Relaxed structures: P3121 Te(10-10) on P42/nmc HfO2(001)

4 cells of Te(10-10) on 8 of HfO2(001), with [1-21-3] along [100]; the film is strained by +0.3% and −4.7% in the plane and +3.9% along its normal. The learned potential PET-MAD placed the film on the substrate, for up to three pairs of terminations. DFT then relaxed up to 6 Å on each side of the interface, with the rest of the substrate held and the rest of the film rigid, and the same atoms of each slab alone.

The strained slab of P3121 Te(10-10) alone (Te72), relaxed in r2SCAN+rVV10:
72
Lattice="-7.1284 0 0 -3.5642 -14.2569 0 0 0 35.84" pbc="T T F"
Te -6.225 -10.948 6.851
Te -3.552 -7.384 6.852
Te -8.007 -3.819 6.852
Te -5.334 -0.255 6.852
Te -3.607 -10.732 7.849
Te -8.062 -7.168 7.849
Te -5.389 -3.604 7.849
Te -2.716 -0.039 7.849
Te -10.352 -13.35 8.919
Te -7.679 -9.785 8.919
Te -5.006 -6.221 8.919
Te -2.333 -2.657 8.919
Te -7.428 -12.774 10.828
Te -4.754 -9.21 10.829
Te -2.081 -5.646 10.828
Te -6.537 -2.081 10.828
Te -4.78 -12.505 11.885
Te -9.235 -8.941 11.885
Te -6.562 -5.376 11.885
Te -3.889 -1.812 11.885
Te -8.834 -11.556 12.927
Te -6.161 -7.992 12.927
Te -3.488 -4.428 12.927
Te -0.814 -0.863 12.927
Te -6.042 -10.986 14.817
Te -3.369 -7.422 14.817
Te -7.824 -3.857 14.817
Te -5.151 -0.293 14.817
Te -3.443 -10.723 15.905
Te -7.899 -7.158 15.905
Te -5.225 -3.594 15.905
Te -2.552 -0.03 15.905
Te -10.17 -13.338 16.947
Te -7.497 -9.774 16.947
Te -4.824 -6.21 16.947
Te -2.151 -2.645 16.947
Te -7.379 -12.768 18.837
Te -4.706 -9.204 18.837
Te -2.032 -5.639 18.837
Te -6.488 -2.075 18.837
Te -4.78 -12.505 19.924
Te -9.235 -8.941 19.924
Te -6.562 -5.376 19.924
Te -3.889 -1.812 19.924
Te -8.834 -11.556 20.966
Te -6.161 -7.992 20.966
Te -3.488 -4.428 20.966
Te -0.814 -0.863 20.966
Te -6.042 -10.986 22.856
Te -3.369 -7.422 22.856
Te -7.824 -3.857 22.856
Te -5.151 -0.293 22.856
Te -3.443 -10.723 23.944
Te -7.899 -7.158 23.944
Te -5.225 -3.594 23.944
Te -2.552 -0.03 23.944
Te -10.072 -13.298 24.995
Te -7.399 -9.734 24.995
Te -4.726 -6.17 24.995
Te -2.053 -2.606 24.995
Te -7.039 -12.694 27.011
Te -4.366 -9.129 27.011
Te -1.693 -5.565 27.011
Te -6.148 -2.001 27.011
Te -4.422 -12.418 28.138
Te -8.877 -8.854 28.138
Te -6.204 -5.29 28.138
Te -3.531 -1.725 28.138
Te -8.375 -11.409 29.121
Te -5.702 -7.845 29.121
Te -3.029 -4.28 29.121
Te -0.355 -0.716 29.121
